Relaxed point defects in Cu3In2GaSe6 (C2)

Each is one defect in a periodic cell, named by the atoms that it adds and removes. Nearby atoms may have rearranged, and its site needn't be the most stable one. Unless it was free, the lattice is the bulk crystal's, which may come from another functional.

Ni in place of one Cu atom (Cu17Ga6In12NiSe36, charge +2, atomic moments summing to 0.9 μB), relaxed in r2SCAN:
72
Lattice="0 11.4922 0 4.0352 0 -12.1763 -12.1607 5.7461 0.0171" pbc="T T T"
In -4.084 5.744 -12.157
In -0.013 11.474 -12.167
Se 2.139 1.477 -12.145
Se -1.927 7.227 -12.128
Se -5.962 12.97 -12.115
Se -0.048 4.216 -10.298
Se -4.088 9.969 -10.283
Se -8.15 15.725 -10.273
Cu -2.063 2.87 -10.231
Cu -6.123 8.64 -10.211
Cu 2.01 8.602 -10.219
Ga 1.952 2.815 -10.121
Ga -2.04 8.613 -10.119
Ga -6.107 14.393 -10.135
Se -4.057 4.225 -10.018
Se -8.168 9.954 -10.014
Se 0.01 9.955 -10.027
Se -5.962 7.198 -8.279
Se 2.175 7.152 -8.278
Se -1.922 12.955 -8.274
In -0.027 5.711 -8.163
Cu -4.037 5.758 -8.16
Ni -8.03 11.523 -8.209
Cu -0.017 11.494 -8.172
Se 1.882 1.487 -8.078
In -8.117 5.746 -8.143
Se -2.142 7.25 -8.091
In -4.036 11.465 -8.144
Se -6.178 13.039 -8.058
Se -8.24 10.128 -6.256
Se -4.166 4.357 -6.204
Se -0.121 10.077 -6.226
In -2.031 2.874 -6.077
Cu -10.131 8.635 -6.07
In -6.072 8.612 -6.094
Cu -2.038 8.614 -6.081
In -10.125 14.373 -6.056
Cu -6.075 14.388 -6.038
Se 0.107 4.351 -5.945
Se -3.94 10.093 -5.935
Se -7.993 15.852 -5.934
Se -1.916 7.247 -4.076
Se -10.015 7.261 -4.069
Se -5.954 12.994 -4.057
Cu -8.128 5.758 -3.973
In -4.068 5.758 -4.007
Cu -0.024 5.751 -3.992
In -8.115 11.521 -4.005
Cu -4.061 11.5 -3.983
In 0.002 11.489 -4.025
Se -6.227 7.224 -3.894
Se -2.147 12.949 -3.893
Se -10.275 12.955 -3.874
Se -8.129 4.228 -2.112
Se -0.024 4.228 -2.119
Ga -2.016 8.62 -2.056
Se -4.071 9.964 -2.124
Ga -10.134 8.623 -2.042
Ga -6.078 14.365 -2.031
Cu -2.024 2.876 -1.94
Se -4.044 4.224 -1.886
Cu -6.081 8.619 -1.923
Se -8.095 9.973 -1.896
Se 0.019 9.972 -1.891
Cu -10.127 14.366 -1.911
Cu -4.059 5.734 -0.004
In -0.002 5.764 -0.013
Se -10.269 7.25 -0.021
Se -2.162 7.233 -0.041
Cu -8.098 11.471 -0.001
Se -6.201 12.966 -0.029
Cu -12.153 17.225 0.007

Pd in place of one Cu atom (Cu17Ga6In12PdSe36, charge +1, atomic moments summing to 1.7 μB), relaxed in r2SCAN:
72
Lattice="0 11.4922 0 4.0352 0 -12.1763 -12.1607 5.7461 0.0171" pbc="T T T"
In -4.072 5.742 -12.155
Se -6.227 7.223 -12.156
In -8.123 11.493 -12.154
Cu -4.053 11.484 -12.158
Cu -8.119 17.211 -12.157
Se -1.919 7.225 -12.135
Se -5.961 12.964 -12.113
Se -0.029 4.221 -10.294
Se -4.083 9.97 -10.277
Se -8.131 15.698 -10.28
Cu -2.051 2.884 -10.242
Ga 2.006 2.859 -10.198
Cu -6.108 8.639 -10.204
Cu 2.008 8.618 -10.246
Ga -2.047 8.616 -10.135
Se -0.004 9.96 -10.059
Ga -6.092 14.361 -10.118
Se -4.058 4.227 -10.023
Se -8.122 9.974 -10.022
Se -5.98 7.213 -8.263
Se 2.133 7.214 -8.284
Se -1.921 12.956 -8.29
Se 1.879 1.437 -8.231
In -8.11 5.728 -8.165
Cu -4.06 5.773 -8.167
In -0.021 5.758 -8.183
Cu -8.108 11.516 -8.161
In -4.062 11.484 -8.152
Cu -0.036 11.473 -8.194
Se -2.166 7.265 -8.098
Se -6.209 12.994 -8.081
Se -4.181 4.358 -6.22
Se -8.226 10.142 -6.191
Se -0.125 10.098 -6.213
Pd 1.999 2.802 -6.091
In -2.041 2.874 -6.099
In -6.089 8.619 -6.073
Cu -2.046 8.632 -6.089
In -10.142 14.365 -6.067
Cu -6.086 14.373 -6.078
Se 0.07 4.42 -5.938
Se -3.955 10.103 -5.94
Se -8 15.847 -5.944
Se -1.925 7.263 -4.083
Se -5.953 13.008 -4.071
Cu -8.1 5.733 -3.967
In -4.06 5.744 -4.011
Cu -0.032 5.786 -3.983
In -8.106 11.518 -3.965
Cu -4.058 11.515 -3.991
In -0.004 11.489 -4.006
Se -9.982 7.218 -3.946
Se -6.207 7.212 -3.88
Se -10.262 12.967 -3.869
Se -2.142 12.963 -3.905
Se -8.122 4.214 -2.106
Se -0.007 4.235 -2.128
Se -4.063 9.97 -2.135
Cu -2.013 2.891 -1.959
Ga -10.127 8.627 -1.965
Ga -2.021 8.62 -2.047
Ga -6.064 14.364 -2.042
Se -4.036 4.23 -1.884
Cu -6.068 8.626 -1.925
Se -8.085 9.972 -1.86
Se 0.018 9.965 -1.882
Cu -10.127 14.363 -1.898
Se -1.892 1.472 -0.014
Cu -4.051 5.736 0.002
Se -2.151 7.227 -0.043
In -4.047 11.488 -0.007
Se -6.196 12.981 -0.037

Pd in place of one Cu atom (Cu17Ga6In12PdSe36, atomic moments summing to 0.9 μB), relaxed in r2SCAN:
72
Lattice="0 11.4922 0 4.0352 0 -12.1763 -12.1607 5.7461 0.0171" pbc="T T T"
Cu -0.02 5.733 -12.167
Cu -4.054 11.478 -12.159
Se -6.232 7.222 -12.15
Se -1.921 7.225 -12.131
In -8.12 11.495 -12.149
Se -5.957 12.969 -12.118
Se -0.016 4.218 -10.286
Se -4.075 9.967 -10.271
Se -8.127 15.698 -10.27
Ga 2.016 2.847 -10.187
Cu -2.041 2.883 -10.246
Cu -6.103 8.641 -10.201
Cu 2.005 8.614 -10.237
Ga -2.045 8.605 -10.121
Se -0.008 9.957 -10.058
Ga -6.08 14.369 -10.121
Se -4.045 4.236 -10.035
Se -8.116 9.977 -10.027
Se -5.97 7.213 -8.258
Se 2.133 7.206 -8.275
Se -1.918 12.96 -8.288
Se 1.858 1.462 -8.208
In -8.125 5.756 -8.166
Cu -4.05 5.771 -8.169
Cu -8.083 11.541 -8.192
In -4.057 11.493 -8.151
Cu -0.03 11.476 -8.2
In 0.001 5.72 -8.148
Se -2.144 7.246 -8.086
Se -6.188 13.017 -8.095
Se -4.198 4.362 -6.216
Se -0.117 10.107 -6.209
Se -8.136 10.183 -6.22
In -2.07 2.867 -6.091
Pd -10.098 8.575 -6.06
In -6.063 8.644 -6.079
Cu -2.019 8.621 -6.086
In 2.014 8.622 -6.086
Cu -6.103 14.373 -6.077
Se -8.01 15.859 -5.95
Se 0.068 4.341 -5.919
Se -3.917 10.105 -5.948
Se -1.924 7.249 -4.078
Se -5.958 13.014 -4.067
Cu -8.135 5.768 -3.987
In -4.077 5.751 -4.012
Cu -0.031 5.764 -3.993
In -8.098 11.498 -3.993
Cu -4.072 11.507 -3.993
In -0.026 11.479 -3.987
Se -10.051 7.229 -3.95
Se -6.217 7.223 -3.892
Se -10.259 12.951 -3.881
Se -2.161 12.957 -3.897
Se -8.13 4.231 -2.125
Se -0.012 4.234 -2.12
Se -4.076 9.964 -2.135
Cu -2.023 2.894 -1.96
Ga -10.139 8.618 -1.965
Ga -2.037 8.607 -2.04
Ga -6.074 14.372 -2.048
Se -4.046 4.237 -1.883
Cu -6.084 8.623 -1.925
Se 0.004 9.941 -1.875
Se -8.099 9.973 -1.866
Cu -10.121 14.358 -1.916
Se -1.897 1.47 -0.017
In -8.109 5.746 0.011
Se -2.155 7.223 -0.034
In -4.053 11.484 -0.005
Se -6.2 12.983 -0.042
Cu -12.16 17.206 0.018

Pd in place of one Cu atom (Cu17Ga6In12PdSe36, charge +3), relaxed in r2SCAN:
72
Lattice="0 11.4922 0 4.0352 0 -12.1763 -12.1607 5.7461 0.0171" pbc="T T T"
Se 2.122 1.448 -12.17
In 4.03 5.751 -12.168
Se -1.908 7.234 -12.133
Se -5.966 12.971 -12.106
Se -0.042 4.213 -10.302
Cu 1.981 8.661 -10.271
Se -4.105 9.974 -10.277
Se -8.147 15.728 -10.276
Ga 1.952 2.803 -10.161
Cu -2.06 2.876 -10.234
Cu -6.119 8.613 -10.211
Ga -2.053 8.615 -10.122
Se -8.166 9.882 -10.053
Ga -6.093 14.392 -10.115
Se -4.045 4.241 -10.034
Se -0.021 9.981 -10.036
Se -5.96 7.196 -8.271
Se 2.108 7.249 -8.345
Se -1.919 12.954 -8.287
In -0.021 5.731 -8.181
Cu -4.039 5.759 -8.163
Pd -8.057 11.517 -8.187
Cu -0.021 11.499 -8.173
Se 1.876 1.487 -8.093
In -8.122 5.746 -8.143
Se -2.158 7.261 -8.091
In -4.066 11.487 -8.139
Se -6.149 13.104 -8.008
Se -4.15 4.384 -6.198
Se -8.227 10.028 -6.194
Se -0.137 10.089 -6.229
In -2.025 2.872 -6.087
Cu 2.009 2.855 -6.084
In -6.051 8.582 -6.055
Cu -2.054 8.631 -6.088
In -10.134 14.372 -6.08
Se 0.12 4.357 -5.957
Cu -6.054 14.431 -6.012
Se -3.948 10.103 -5.936
Se -7.998 15.853 -5.932
Se -10.008 7.251 -4.062
Se -1.906 7.262 -4.082
Se -5.953 12.995 -4.068
Cu -8.129 5.745 -3.965
In -4.038 5.754 -3.983
Cu -0.019 5.759 -4.011
In -8.1 11.501 -4.012
Cu -4.065 11.504 -3.984
In -0.008 11.491 -4.026
Se -6.212 7.185 -3.864
Se -10.262 12.948 -3.889
Se -2.155 12.954 -3.897
Se -8.128 4.218 -2.111
Se -0.028 4.241 -2.135
Ga -2.011 8.623 -2.056
Se -4.071 9.954 -2.142
Ga -10.137 8.642 -2.045
Ga -6.067 14.365 -2.04
Cu -2.01 2.874 -1.945
Se -4.031 4.217 -1.873
Cu -6.082 8.617 -1.924
Se -8.089 9.974 -1.877
Se 0.03 9.968 -1.888
Cu -10.122 14.351 -1.916
Cu -4.046 5.733 0.001
In -8.104 5.762 0.007
Se -10.278 7.247 -0.028
Se -2.158 7.234 -0.044
Cu -8.1 11.474 0.01
In -4.065 11.469 -0.02
Se -6.208 12.972 -0.034
Cu -12.153 17.219 0.003

Pd in place of one Cu atom (Cu17Ga6In12PdSe36, charge -1), loosely relaxed in r2SCAN:
72
Lattice="0 11.4922 0 4.0352 0 -12.1763 -12.1607 5.7461 0.0171" pbc="T T T"
Se 1.828 7.187 -12.171
Cu -0.063 5.715 -12.126
Se -1.927 7.244 -12.119
Cu -4.025 11.45 -12.146
In -0.002 11.511 -12.139
Se -5.949 12.899 -12.064
Se -8.106 15.784 -10.411
Cu 2.05 8.683 -10.255
Se -4.073 9.964 -10.255
Ga 1.982 2.847 -10.162
Cu -2.085 2.876 -10.229
Se -0.058 4.213 -10.247
Cu -6.126 8.66 -10.212
Se -4.076 4.249 -10.058
Ga -2.03 8.624 -10.103
Ga -6.136 14.392 -10.133
Se -8.153 9.987 -10.025
Se -0.003 9.996 -9.997
Se -5.975 7.193 -8.294
Se 2.122 7.288 -8.255
Se -1.919 12.941 -8.284
In -8.127 5.707 -8.219
Cu -4.022 5.778 -8.181
In 0.003 5.784 -8.165
Cu -8.152 11.534 -8.17
Se 1.894 1.484 -8.125
Se -2.139 7.295 -8.055
In -4.084 11.512 -8.146
Se -6.237 13.01 -8.105
Cu -0.008 11.457 -8.05
Se -4.181 4.323 -6.254
Se -8.219 10.075 -6.248
In -2.019 2.857 -6.094
Cu 2.013 2.87 -6.142
In -6.076 8.605 -6.11
In 1.917 8.726 -6.056
Cu -6.113 14.369 -6.1
Se 0.107 4.352 -5.986
Cu -1.958 8.7 -6.05
Se -3.953 10.104 -5.951
Se -0.134 10.272 -5.959
Se -8.02 15.856 -5.973
In -4.111 5.697 -4.05
Se -1.987 7.188 -4.117
Se -10.005 7.315 -4.08
In -8.073 11.488 -4.071
Se -5.957 13.017 -4.081
Cu -0.052 5.748 -4.03
Cu -8.144 5.778 -4.021
Cu -4.067 11.498 -3.99
Se -10.237 12.881 -3.954
Se -6.216 7.217 -3.902
Se -2.199 13.005 -3.88
In 0.008 11.653 -3.468
Se -8.137 4.236 -2.143
Se -0.009 4.248 -2.145
Ga -2.118 8.499 -2.055
Ga -10.07 8.694 -2.072
Se -4.062 9.985 -2.105
Se 0.056 9.474 -2.027
Ga -6.1 14.372 -2.046
Cu -2.061 2.941 -1.928
Se -4.091 4.255 -1.874
Cu -6.051 8.623 -1.935
Se -8.042 10.026 -1.908
Cu -9.914 14.134 -1.93
Pd 0.109 11.495 -0.696
Se -10.213 7.355 -0.063
Se -1.911 1.502 0.001
In -0.027 5.745 -0.007
In -8.143 5.779 -0.01
Se -6.211 12.991 -0.037

Pt in place of one Cu atom (Cu17Ga6In12PtSe36, charge +1, atomic moments summing to 1.6 μB), loosely relaxed in r2SCAN:
72
Lattice="0 11.4922 0 4.0352 0 -12.1763 -12.1607 5.7461 0.0171" pbc="T T T"
Se 2.114 1.447 -12.17
Se -1.915 7.235 -12.129
Se -5.97 12.967 -12.103
Se -0.041 4.217 -10.295
Se -4.094 9.971 -10.277
Se -8.14 15.724 -10.273
Ga 1.932 2.792 -10.157
Cu -2.058 2.88 -10.233
Cu -6.098 8.597 -10.228
Cu 1.995 8.638 -10.247
Ga -2.054 8.612 -10.116
Se -8.166 9.858 -10.082
Ga -6.092 14.397 -10.128
Se -4.049 4.246 -10.038
Se -0.012 9.967 -10.03
Se -5.963 7.196 -8.269
Se 2.149 7.209 -8.315
Pt -7.933 11.529 -8.282
Se -1.919 12.955 -8.281
In -0.019 5.728 -8.169
Cu -4.032 5.761 -8.166
Cu -0.019 11.495 -8.168
Se 1.88 1.486 -8.095
In -8.12 5.749 -8.146
Se -2.149 7.259 -8.087
In -4.06 11.483 -8.146
Se -6.108 13.153 -7.996
Se -4.149 4.389 -6.191
Se -8.248 10.069 -6.232
Se -0.133 10.082 -6.22
In -2.032 2.878 -6.087
Cu 2.003 2.86 -6.087
In -6.073 8.601 -6.074
Cu -2.058 8.625 -6.083
In -10.139 14.371 -6.064
Se 0.108 4.358 -5.958
Cu -6.07 14.456 -5.969
Se -3.957 10.104 -5.943
Se -8.016 15.867 -5.932
Se -10.02 7.258 -4.063
Se -1.91 7.258 -4.074
Se -5.961 12.993 -4.053
Cu -8.134 5.755 -3.961
In -4.051 5.762 -3.981
Cu -0.022 5.757 -4.003
In -8.113 11.499 -4.01
Cu -4.065 11.503 -3.982
In -0.009 11.488 -4.019
Se -6.222 7.203 -3.879
Se -10.264 12.95 -3.883
Se -2.153 12.952 -3.902
Se -8.126 4.217 -2.111
Se -0.027 4.232 -2.133
Ga -2.016 8.621 -2.054
Se -4.072 9.952 -2.137
Ga -10.144 8.634 -2.042
Ga -6.079 14.359 -2.029
Cu -2.02 2.871 -1.949
Se -4.044 4.219 -1.875
Cu -6.089 8.618 -1.927
Se -8.102 9.975 -1.882
Se 0.023 9.966 -1.89
Cu -10.123 14.351 -1.912
Cu -4.05 5.736 0.001
In -8.102 5.754 0.003
In -0.005 5.75 -0.003
Se -10.269 7.233 -0.04
Se -2.155 7.234 -0.041
Cu -8.1 11.475 0.007
In -4.07 11.46 -0.013
Cu -0.002 11.472 -0.012
Se -6.206 12.969 -0.024

Pt in place of one Cu atom (Cu17Ga6In12PtSe36, charge -1), loosely relaxed in r2SCAN:
72
Lattice="0 11.4922 0 4.0352 0 -12.1763 -12.1607 5.7461 0.0171" pbc="T T T"
In -4.038 5.752 -12.164
Se -2.172 12.983 -12.166
Se 2.116 1.471 -12.146
Se -6.223 7.198 -12.124
Se -1.892 7.235 -12.075
Cu -4.068 11.5 -12.069
Se -5.976 12.986 -12.135
Se -0.024 4.217 -10.265
Cu 1.947 8.703 -10.349
Se -8.145 15.72 -10.292
Cu -2.047 2.871 -10.175
Se -4.09 9.964 -10.202
Ga -6.069 14.43 -10.172
Ga 1.99 2.833 -10.121
Cu -6.092 8.593 -10.14
Ga -2.049 8.614 -10.06
Se -8.118 9.954 -10.139
Se -4.034 4.27 -10.019
Se -0.04 10.03 -10.029
Cu -8.173 11.823 -8.683
Se 2.012 7.336 -8.363
In -8.152 5.739 -8.16
Se -6.006 7.193 -8.18
Se -1.951 12.92 -8.232
Se -6.177 13.097 -8.165
Se 1.941 1.566 -8.056
Cu -4.084 5.747 -8.102
In -0.001 5.71 -8.108
Se -2.163 7.221 -8.053
Cu 0.058 11.557 -8.132
In -4.11 11.443 -8.028
Se -7.935 10.708 -6.584
Se -4.181 4.303 -6.169
Se -0.134 10.081 -6.211
In -1.973 2.907 -6.073
Cu -2.094 8.644 -6.069
Se 0.249 4.273 -5.955
In -6.512 8.56 -5.975
In -10.135 14.342 -6.047
Cu -6.103 14.296 -6.012
Se -4.112 9.952 -5.914
Se -8.002 15.829 -5.944
Pt -9.217 8.963 -5.51
Cu -0.029 5.722 -4.068
Se -1.916 7.229 -4.081
Cu -4.166 11.495 -4.067
In -0.022 11.541 -4.056
In -4.053 5.721 -3.985
In -8.342 11.193 -4.041
Se -6.128 12.894 -4.023
Cu -8.064 5.666 -3.93
Se -9.932 7.212 -3.94
Se -10.292 12.943 -3.863
Se -2.213 12.93 -3.919
Se -6.184 7.153 -3.782
Se -0.003 4.189 -2.168
Se -8.127 4.181 -2.07
Ga -2.033 8.634 -2.081
Se -4.074 9.985 -2.143
Ga -6.097 14.291 -2.054
Cu -2.021 2.848 -1.962
Se -4.06 4.179 -1.871
Ga -10.11 8.597 -1.926
Cu -6.062 8.626 -1.874
Se 0.001 10 -1.921
Cu -10.161 14.369 -1.931
Se -8.095 9.959 -1.738
In -0.004 5.751 -0.076
Se -2.157 7.235 -0.082
Cu -4.044 5.709 0.005
In -4.075 11.486 -0.01
Cu -0.016 11.478 -0.014

Pt in place of one Cu atom (Cu17Ga6In12PtSe36, atomic moments summing to 0.8 μB), loosely relaxed in r2SCAN:
72
Lattice="0 11.4922 0 4.0352 0 -12.1763 -12.1607 5.7461 0.0171" pbc="T T T"
Cu -0.095 5.704 -12.116
Se -1.95 7.239 -12.12
Se 1.811 7.166 -12.141
Cu -4.013 11.475 -12.143
In 0.02 11.471 -12.145
Se -5.945 12.916 -12.077
Se -8.106 15.785 -10.403
Se -0.035 4.173 -10.266
Se -4.079 9.97 -10.263
Ga 2.032 2.83 -10.155
Cu -2.088 2.877 -10.226
Cu -6.132 8.674 -10.186
Cu 2.044 8.691 -10.248
Ga -2.036 8.624 -10.1
Ga -6.125 14.386 -10.126
Se -4.071 4.247 -10.049
Se -8.141 10.003 -10.015
Se -0.005 9.997 -9.987
Se -5.972 7.194 -8.287
Se 2.121 7.29 -8.253
Se -1.926 12.938 -8.287
In -8.119 5.712 -8.202
Cu -4.021 5.783 -8.175
In 0.015 5.77 -8.18
Cu -8.156 11.544 -8.155
Se 1.894 1.474 -8.126
Se -2.129 7.286 -8.061
In -4.09 11.509 -8.145
Se -6.241 13.01 -8.104
Cu -0.02 11.458 -8.038
Se -4.178 4.318 -6.258
Cu 2.019 2.879 -6.154
Se -8.217 10.082 -6.238
In -2.013 2.86 -6.105
In -6.078 8.604 -6.101
Cu -1.955 8.703 -6.06
In 1.911 8.733 -6.06
Cu -6.11 14.368 -6.1
Se 0.112 4.352 -5.991
Se -3.953 10.096 -5.958
Se -8.017 15.848 -5.972
Se -0.136 10.278 -5.947
In -4.106 5.687 -4.058
Se -1.984 7.19 -4.122
Se -9.984 7.326 -4.086
In -8.083 11.5 -4.065
Se -5.955 13.011 -4.084
Cu -8.136 5.776 -4.029
Cu -0.054 5.754 -4.039
Cu -4.07 11.49 -4.002
Se -6.208 7.208 -3.895
Se -10.252 12.905 -3.94
Se -2.206 13.003 -3.89
In 0.019 11.7 -3.479
Se -8.132 4.226 -2.151
Se -0.013 4.258 -2.151
Ga -10.072 8.718 -2.094
Se -4.065 9.971 -2.118
Cu -2.071 2.956 -1.955
Ga -2.182 8.429 -2.036
Se -0.016 9.489 -2.011
Ga -6.092 14.351 -2.046
Se -4.095 4.254 -1.867
Cu -6.059 8.619 -1.935
Se -8.039 10.033 -1.898
Cu -9.976 14.19 -1.929
Pt 0.167 11.503 -0.703
Se -1.853 1.492 -0.057
In -8.148 5.749 -0.01
In -0.022 5.745 -0.005
Se -10.234 7.38 -0.049
Se -6.172 12.981 -0.027

Pt in place of one Cu atom (Cu17Ga6In12PtSe36, charge +2, atomic moments summing to 0.8 μB), loosely relaxed in r2SCAN:
72
Lattice="0 11.4922 0 4.0352 0 -12.1763 -12.1607 5.7461 0.0171" pbc="T T T"
Se 2.111 1.444 -12.172
Se -1.92 7.234 -12.129
Se -5.975 12.963 -12.098
Se -0.052 4.215 -10.299
Cu 1.988 8.643 -10.257
Se -4.103 9.971 -10.275
Se -8.146 15.727 -10.275
Ga 1.927 2.786 -10.158
Cu -2.072 2.879 -10.228
Cu -6.114 8.607 -10.218
Ga -2.055 8.611 -10.116
Se -8.176 9.864 -10.079
Ga -6.097 14.394 -10.122
Se -4.055 4.246 -10.03
Se -0.012 9.967 -10.028
Se -5.967 7.198 -8.269
Se 2.146 7.217 -8.323
Pt -7.962 11.54 -8.283
Se -1.922 12.954 -8.282
In -0.018 5.729 -8.174
Cu -4.037 5.768 -8.165
Cu -0.027 11.494 -8.167
Se 1.876 1.485 -8.091
In -8.121 5.745 -8.143
Se -2.151 7.26 -8.085
In -4.062 11.482 -8.143
Se -6.119 13.143 -7.992
Se -4.139 4.389 -6.194
Se -8.239 10.077 -6.236
Se -0.129 10.079 -6.224
In -2.022 2.875 -6.086
Cu -10.142 8.613 -6.069
In -6.065 8.597 -6.071
Cu -2.055 8.628 -6.083
In -10.129 14.368 -6.066
Se 0.119 4.358 -5.959
Cu -6.055 14.461 -5.973
Se -3.951 10.103 -5.94
Se -8.005 15.863 -5.928
Se -10.01 7.256 -4.065
Se -1.905 7.258 -4.077
Se -5.952 12.999 -4.054
Cu -8.129 5.752 -3.955
In -4.045 5.759 -3.985
Cu -0.016 5.759 -4.007
In -8.101 11.5 -4.012
Cu -4.058 11.508 -3.985
In 0.003 11.486 -4.026
Se -6.217 7.199 -3.878
Se -10.257 12.949 -3.882
Se -2.144 12.949 -3.902
Se -8.128 4.216 -2.108
Se -0.027 4.23 -2.139
Ga -2.011 8.625 -2.057
Se -4.075 9.953 -2.143
Ga -10.139 8.631 -2.043
Ga -6.076 14.36 -2.024
Cu -2.019 2.87 -1.949
Se -4.039 4.218 -1.875
Cu -6.088 8.616 -1.927
Se -8.097 9.974 -1.881
Se 0.029 9.968 -1.89
Cu -10.124 14.348 -1.905
Cu -4.061 5.736 -0.002
In -0.01 5.746 -0.006
In -8.111 5.753 0.006
Se -10.274 7.237 -0.033
Se -2.161 7.233 -0.047
Cu -8.107 11.473 0.006
In -4.073 11.457 -0.015
Cu -0.004 11.475 -0.016
Se -6.212 12.965 -0.02

Co in place of one Cu atom (CoCu17Ga6In12Se36, charge +2, atomic moments summing to 1.9 μB), relaxed in r2SCAN:
72
Lattice="0 11.4922 0 4.0352 0 -12.1763 -12.1607 5.7461 0.0171" pbc="T T T"
In -4.081 5.743 -12.158
In -0.004 11.488 -12.168
Se 2.146 1.496 -12.137
Se -1.922 7.223 -12.132
Se -5.952 12.978 -12.138
Se -0.04 4.218 -10.297
Cu 2.011 8.624 -10.256
Se -4.074 9.963 -10.289
Se -8.142 15.724 -10.281
Cu -2.059 2.87 -10.239
Cu -6.103 8.631 -10.219
Ga -6.106 14.382 -10.151
Ga 1.982 2.849 -10.117
Ga -2.028 8.613 -10.128
Se -4.058 4.22 -10.019
Se -8.117 9.989 -10.031
Se 0.011 9.968 -10.036
Se -5.959 7.199 -8.282
Se 2.123 7.212 -8.278
Se -1.92 12.955 -8.281
In -8.113 5.744 -8.15
In -0.045 5.712 -8.163
Cu -4.038 5.755 -8.16
In -4.03 11.453 -8.152
Cu -0.01 11.498 -8.173
Se 1.89 1.496 -8.089
Se -2.15 7.256 -8.093
Co -8.131 11.505 -8.139
Se -6.204 12.984 -8.098
Se -4.187 4.337 -6.215
Se -8.222 10.093 -6.186
Se -0.13 10.09 -6.222
In -2.04 2.869 -6.079
Cu 2.004 2.873 -6.091
In -6.046 8.592 -6.087
Cu -2.037 8.615 -6.078
Cu -6.096 14.355 -6.074
In -10.134 14.398 -6.038
Se 0.1 4.352 -5.947
Se -3.937 10.096 -5.936
Se -7.989 15.854 -5.938
Se -1.923 7.244 -4.08
Se -10.016 7.257 -4.069
Se -5.96 12.996 -4.065
In -4.071 5.743 -4.017
Cu -8.123 5.76 -3.978
Cu -0.032 5.752 -3.992
In -8.116 11.531 -3.966
Cu -4.064 11.505 -3.985
In -0.002 11.496 -4.022
Se -6.215 7.216 -3.887
Se -10.283 12.955 -3.873
Se -2.151 12.953 -3.891
Se -8.122 4.233 -2.118
Se -0.019 4.222 -2.127
Ga -2.022 8.623 -2.061
Se -4.067 9.976 -2.124
Ga -10.13 8.618 -2.041
Ga -6.077 14.368 -2.039
Cu -2.025 2.878 -1.939
Se -4.043 4.225 -1.888
Cu -6.065 8.622 -1.923
Se -8.089 9.965 -1.883
Se 0.011 9.976 -1.891
Cu -10.128 14.383 -1.926
Se -2.161 7.231 -0.052
Cu -4.057 5.732 -0.006
In 0.007 5.778 -0.038
Se -10.266 7.243 -0.025
Cu -8.091 11.473 0.002
Cu -0.001 11.485 -0.013
Se -6.198 12.971 -0.036

Co in place of one Cu atom (CoCu17Ga6In12Se36, charge +4, atomic moments summing to 3.6 μB), relaxed in r2SCAN:
72
Lattice="0 11.4922 0 4.0352 0 -12.1763 -12.1607 5.7461 0.0171" pbc="T T T"
Co -8.124 17.221 -12.154
Se 2.127 1.477 -12.136
Se -1.915 7.227 -12.133
Se -5.963 12.965 -12.134
Se -0.022 4.21 -10.296
Se -4.093 9.956 -10.287
Se -8.123 15.714 -10.259
Cu -2.036 2.872 -10.225
Cu -6.107 8.621 -10.212
Cu 2.003 8.625 -10.247
Ga 2.036 2.886 -10.101
Ga -2.041 8.615 -10.12
Ga -6.056 14.333 -10.124
Se -4.037 4.218 -10.012
Se -8.095 9.985 -10.012
Se 0.001 9.972 -10.03
Se -5.954 7.21 -8.265
Se 2.149 7.218 -8.297
Se -1.911 12.943 -8.289
In 0.007 5.743 -8.17
Cu -4.046 5.756 -8.156
In -4.071 11.484 -8.168
Cu -0.003 11.5 -8.166
Se 1.889 1.505 -8.089
In -8.111 5.77 -8.121
Se -2.156 7.248 -8.085
Cu -8.106 11.512 -8.146
Se -6.215 13.002 -8.078
Se -4.188 4.354 -6.21
Se -8.242 10.105 -6.204
Se -0.137 10.094 -6.218
In -2.032 2.879 -6.096
Cu 2.015 2.888 -6.089
In -6.094 8.626 -6.067
Cu -2.044 8.625 -6.084
In 2.017 8.609 -6.091
Cu -6.083 14.37 -6.069
Se 0.11 4.358 -5.955
Se -3.947 10.098 -5.951
Se -7.998 15.836 -5.942
Se -10.015 7.251 -4.079
Se -1.907 7.259 -4.087
Se -5.975 12.985 -4.08
In -4.056 5.745 -4.002
Cu -8.12 5.751 -3.998
Cu -0.022 5.763 -4.012
In -8.137 11.489 -3.993
Cu -4.078 11.5 -4.007
In -0.015 11.521 -4.044
Se -6.217 7.2 -3.878
Se -10.28 12.967 -3.869
Se -2.176 12.959 -3.902
Se -8.126 4.219 -2.133
Se -0.032 4.233 -2.143
Ga -10.15 8.638 -2.068
Se -4.087 9.964 -2.143
Ga -6.069 14.361 -2.052
Ga -2.057 8.588 -2.039
Cu -2.017 2.87 -1.946
Se -4.034 4.214 -1.879
Cu -6.081 8.614 -1.931
Se -8.102 9.956 -1.858
Se -0.007 9.974 -1.895
Cu -10.134 14.375 -1.913
In -8.075 5.71 0.011
Cu -4.062 5.723 0.002
Se -10.248 7.225 -0.03
Se -2.163 7.217 -0.029
In -12.156 11.485 0.013
Cu -8.097 11.472 0.011
In -4.084 11.463 -0.002
Se -6.211 12.978 -0.029
